Relaxed crystal structures

Fe4B (P4/mbm), relaxed in r2SCAN:
{"group": "P4/mbm", "cell": {"a": 8.347, "c": 2.989}, "sites": [["Fe", "2a", 0, 0, 0], ["Fe", "4g", 0.1751, 0.6751, 0], ["Fe", "2c", 0, 0.5, 0.5], ["Fe", "8j", 0.0669, 0.2132, 0.5], ["B", "4g", 0.6282, 0.1282, 0]]}

Fe5B (Cmcm), relaxed in r2SCAN:
{"group": "Cmcm", "cell": {"a": 2.892, "b": 8.55, "c": 10.222}, "sites": [["Fe", "4c", 0, 0.745, 0.25], ["Fe", "8f", 0, 0.4461, 0.1278], ["Fe", "8f", 0, 0.1518, 0.0511], ["B", "4c", 0, 0.045, 0.25]]}

Fe10B3 (C2/c), relaxed in r2SCAN:
{"group": "C2/c", "cell": {"a": 20.931, "b": 5.03, "c": 5.012, "beta": 90.81}, "sites": [["Fe", "8f", 0.0508, 0.0837, 0.0883], ["Fe", "8f", 0.051, 0.4147, 0.4184], ["Fe", "8f", 0.155, 0.0544, 0.4512], ["Fe", "8f", 0.1549, 0.4355, 0.0703], ["Fe", "8f", 0.248, 0.2882, 0.7545], ["B", "4e", 0, 0.7487, 0.25], ["B", "8f", 0.0979, 0.2512, 0.7562]]}

Fe4B (P21/c), relaxed in r2SCAN:
{"group": "P2_1/c", "cell": {"a": 8.748, "b": 4.403, "c": 5.48, "beta": 99.95}, "sites": [["Fe", "4e", 0.0668, 0.3594, 0.1944], ["Fe", "4e", 0.1576, 0.8632, 0.0842], ["Fe", "4e", 0.3053, 0.3872, 0.9672], ["Fe", "4e", 0.4589, 0.8547, 0.1656], ["B", "4e", 0.3079, 0.9205, 0.8325]]}

Fe36B11 (Pm), relaxed in r2SCAN:
{"group": "Pm", "cell": {"a": 5.453, "b": 20.144, "c": 4.321, "beta": 90.36}, "sites": [["Fe", "1a", 0.0293, 0, 0.8204], ["Fe", "1a", 0.5347, 0, 0.5899], ["Fe", "2c", 0.166, 0.0616, 0.3347], ["Fe", "2c", 0.6918, 0.0633, 0.1359], ["Fe", "2c", 0.8268, 0.1038, 0.6412], ["Fe", "2c", 0.3262, 0.1006, 0.8442], ["Fe", "2c", 0.9842, 0.1678, 0.1014], ["Fe", "2c", 0.4824, 0.1646, 0.3808], ["Fe", "2c", 0.8254, 0.232, 0.6394], ["Fe", "2c", 0.3265, 0.2314, 0.8478], ["Fe", "2c", 0.1803, 0.2682, 0.3499], ["Fe", "2c", 0.678, 0.2681, 0.1421], ["Fe", "2c", 0.021, 0.3326, 0.8872], ["Fe", "2c", 0.522, 0.3336, 0.6055], ["Fe", "2c", 0.1786, 0.3982, 0.3501], ["Fe", "2c", 0.679, 0.3982, 0.142], ["Fe", "2c", 0.8265, 0.435, 0.6434], ["Fe", "2c", 0.3257, 0.435, 0.8514], ["Fe", "1b", 0.9836, 0.5, 0.1062], ["Fe", "1b", 0.4831, 0.5, 0.3882], ["B", "1a", 0.3875, 0, 0.0558], ["B", "2c", 0.1177, 0.1665, 0.5715], ["B", "2c", 0.616, 0.1663, 0.9143], ["B", "2c", 0.8885, 0.3332, 0.4169], ["B", "2c", 0.3881, 0.3332, 0.0746], ["B", "1b", 0.1165, 0.5, 0.5757], ["B", "1b", 0.6167, 0.5, 0.918]]}
